Relaxed structures: Pa-3 FeS2(100) on Pnnm FeP2(101)

1 cell of FeS2(100) on 1 of FeP2(101), with [001] along [10-1]; the film is strained by +4.3% and +4.2% in the plane and −1.1% along its normal. The learned potential PET-MAD placed the film on the substrate, for up to three pairs of terminations. DFT then relaxed up to 6 Å on each side of the interface, with the rest of the substrate held and the rest of the film rigid, and the same atoms of each slab alone.

The strained slab of Pa-3 FeS2(100) alone (18 Fe and 36 S atoms), relaxed in r2SCAN+rVV10:
54
Lattice="5.6158 0 0 0 5.6211 0 0 0 35.84" pbc="T T F"
S 3.565 3.517 6.687
S 0.761 4.914 6.687
Fe 4.351 5.536 7.35
Fe 1.54 2.893 7.351
S 2.134 0.651 7.759
S 4.938 2.159 7.758
S 2.112 3.459 9.326
S 4.922 4.97 9.325
Fe 1.476 0.002 9.914
Fe 4.283 2.807 9.915
S 3.643 0.643 10.528
S 0.834 2.165 10.529
S 3.655 3.449 11.99
S 0.849 4.98 11.988
Fe 1.486 2.813 12.591
Fe 4.292 5.62 12.591
S 2.12 0.643 13.192
S 4.933 2.173 13.195
S 2.118 3.453 14.655
S 4.932 4.984 14.653
Fe 1.484 0.003 15.255
Fe 4.294 2.809 15.257
S 3.654 0.638 15.857
S 0.849 2.171 15.858
S 3.655 3.449 17.319
S 0.849 4.98 17.317
Fe 1.486 2.813 17.92
Fe 4.292 5.62 17.919
S 2.12 0.643 18.521
S 4.933 2.173 18.524
S 2.118 3.453 19.984
S 4.932 4.984 19.982
Fe 1.484 0.003 20.584
Fe 4.294 2.809 20.586
S 3.654 0.638 21.186
S 0.849 2.171 21.187
S 3.655 3.449 22.648
S 0.849 4.98 22.646
Fe 1.486 2.813 23.249
Fe 4.292 5.62 23.248
S 2.12 0.643 23.85
S 4.933 2.173 23.853
S 2.14 3.46 25.301
S 4.949 4.973 25.299
Fe 1.495 0.003 25.9
Fe 4.304 2.81 25.901
S 3.656 0.641 26.48
S 0.848 2.168 26.481
S 3.624 3.465 28.053
S 0.815 4.966 28.051
Fe 4.223 0.079 28.446
Fe 1.415 2.733 28.446
S 2.171 0.697 29.114
S 4.981 2.112 29.115
